Relaxed crystal structures

Sr3PtSb2 (Pnma), relaxed in r2SCAN+rVV10:
{"group": "Pnma", "cell": {"a": 12.806, "b": 4.7, "c": 12.503}, "sites": [["Sr", "4c", 0.0559, 0.25, 0.1227], ["Sr", "4c", 0.2248, 0.25, 0.8003], ["Sr", "4c", 0.3843, 0.25, 0.0496], ["Pt", "4c", 0.1226, 0.25, 0.3645], ["Sb", "4c", 0.301, 0.25, 0.4931], ["Sb", "4c", 0.4838, 0.25, 0.8077]]}

Ca3ZnGe2 (Pnma), relaxed in r2SCAN+rVV10:
{"group": "Pnma", "cell": {"a": 11.761, "b": 4.315, "c": 11.811}, "sites": [["Ca", "4c", 0.0574, 0.25, 0.1191], ["Ca", "4c", 0.2021, 0.25, 0.812], ["Ca", "4c", 0.3732, 0.25, 0.0626], ["Zn", "4c", 0.1289, 0.25, 0.3718], ["Ge", "4c", 0.3076, 0.25, 0.4905], ["Ge", "4c", 0.4721, 0.25, 0.8161]]}

La3RhSn2 (Pnma), relaxed in r2SCAN+rVV10:
{"group": "Pnma", "cell": {"a": 12.955, "b": 4.745, "c": 11.478}, "sites": [["La", "4c", 0.0567, 0.25, 0.1187], ["La", "4c", 0.2406, 0.25, 0.7927], ["La", "4c", 0.3833, 0.25, 0.0497], ["Rh", "4c", 0.1141, 0.25, 0.3528], ["Sn", "4c", 0.2964, 0.25, 0.4919], ["Sn", "4c", 0.4965, 0.25, 0.8003]]}

Ca3PdAs2 (Pnma), relaxed in r2SCAN+rVV10:
{"group": "Pnma", "cell": {"a": 11.605, "b": 4.325, "c": 11.354}, "sites": [["Ca", "4c", 0.0522, 0.25, 0.1238], ["Ca", "4c", 0.2188, 0.25, 0.8052], ["Ca", "4c", 0.3791, 0.25, 0.0538], ["Pd", "4c", 0.1278, 0.25, 0.3686], ["As", "4c", 0.3105, 0.25, 0.4974], ["As", "4c", 0.4893, 0.25, 0.8102]]}

Ca3PtAs2 (Pnma), relaxed in r2SCAN+rVV10:
{"group": "Pnma", "cell": {"a": 11.587, "b": 4.322, "c": 11.401}, "sites": [["Ca", "4c", 0.0547, 0.25, 0.1226], ["Ca", "4c", 0.2184, 0.25, 0.8053], ["Ca", "4c", 0.3795, 0.25, 0.0521], ["Pt", "4c", 0.1272, 0.25, 0.3671], ["As", "4c", 0.309, 0.25, 0.4968], ["As", "4c", 0.4877, 0.25, 0.8085]]}

Ca3PdSb2 (Pnma), relaxed in r2SCAN+rVV10:
{"group": "Pnma", "cell": {"a": 12.249, "b": 4.56, "c": 11.784}, "sites": [["Ca", "4c", 0.0517, 0.25, 0.1229], ["Ca", "4c", 0.2287, 0.25, 0.799], ["Ca", "4c", 0.3806, 0.25, 0.0512], ["Pd", "4c", 0.1238, 0.25, 0.3669], ["Sb", "4c", 0.3071, 0.25, 0.4982], ["Sb", "4c", 0.492, 0.25, 0.8082]]}
